Relaxed structures: AlSb/InAs0.875Sb0.125 on AlSb(001)

Each layer is strained to the substrate's lattice, and an alloy is one quasirandom cell.

A superlattice of the two layers (Al24As21In24Sb27), relaxed in r2SCAN:
96
Lattice="8.7186 0 0 0 8.7186 0 0 0 36.8228" pbc="T T T"
Al 4.335 0 0.788
Al 0.002 4.369 0.774
Al 4.356 4.361 0.757
Al 0.023 8.709 0.806
Sb 2.184 4.364 2.305
Sb 6.534 4.363 2.297
Sb 2.184 8.715 2.348
Sb 6.534 8.715 2.302
Al 6.537 2.18 3.837
Al 6.535 6.539 3.844
Al 2.181 2.188 3.854
Al 2.183 6.53 3.861
Sb 4.363 2.183 5.389
Sb 8.714 2.183 5.386
Sb 4.363 6.535 5.396
Sb 8.714 6.536 5.389
Al 4.36 0.001 6.929
Al 8.717 0.001 6.926
Al 4.362 4.357 6.933
Al 8.716 4.358 6.93
Sb 2.179 0 8.469
Sb 6.54 0 8.47
Sb 2.179 4.358 8.469
Sb 6.54 4.358 8.47
Al 2.179 2.18 10.012
Al 6.54 2.182 10.009
Al 2.179 6.538 10.011
Al 6.539 6.536 10.007
Sb 4.362 2.184 11.549
Sb 4.362 6.534 11.549
Sb 8.716 6.534 11.549
Sb 8.716 2.183 11.552
Al 4.369 0 13.081
Al 0 4.36 13.099
Al 4.36 4.359 13.098
Al 8.709 8.717 13.082
Sb 2.18 4.36 14.642
Sb 6.539 4.36 14.646
Sb 2.18 8.716 14.594
Sb 6.538 8.716 14.64
Al 2.179 2.154 16.153
Al 6.54 2.178 16.188
Al 6.532 6.54 16.194
Al 2.188 6.564 16.159
Sb 0.018 2.154 17.693
Sb 4.342 2.151 17.689
Sb 0.018 6.567 17.686
Sb 4.342 6.563 17.701
In 0.099 4.364 19.384
In 4.254 4.356 19.391
In 4.359 0 19.484
In 0.005 8.716 19.48
As 2.177 4.364 21.001
Sb 6.537 4.365 20.975
As 2.183 8.715 20.998
As 6.54 8.717 20.997
In 2.187 2.175 22.509
In 2.182 6.545 22.525
In 6.53 2.1 22.582
In 6.536 6.624 22.597
As 0.016 2.167 24.025
As 4.342 2.167 24.065
As 0.016 6.553 24.066
As 4.343 6.553 24.073
In 0 4.338 25.534
In 0.011 0.022 25.554
In 4.348 0.003 25.588
In 4.36 4.358 25.57
As 2.162 0.022 27.063
As 6.556 0.02 27.067
As 2.163 4.339 27.064
As 6.558 4.339 27.065
In 6.63 6.538 28.54
In 2.095 6.552 28.517
In 2.174 2.166 28.6
In 6.545 2.18 28.621
As 0.015 2.164 30.127
As 4.345 2.154 30.123
As 0.018 6.56 30.128
Sb 4.348 6.553 30.133
In 0.084 4.359 31.601
In 0.006 0.008 31.682
In 4.26 4.258 31.689
In 4.359 0.088 31.77
As 2.159 0.02 33.241
As 6.563 0.023 33.243
As 2.149 4.341 33.248
Sb 6.556 4.344 33.244
In 2.178 6.546 34.74
In 2.153 2.174 34.778
In 6.538 6.632 34.823
In 6.563 2.094 34.864
As 4.337 2.163 36.318
As 0.02 6.557 36.316
As 4.337 6.558 36.311
As 0.022 2.162 36.368
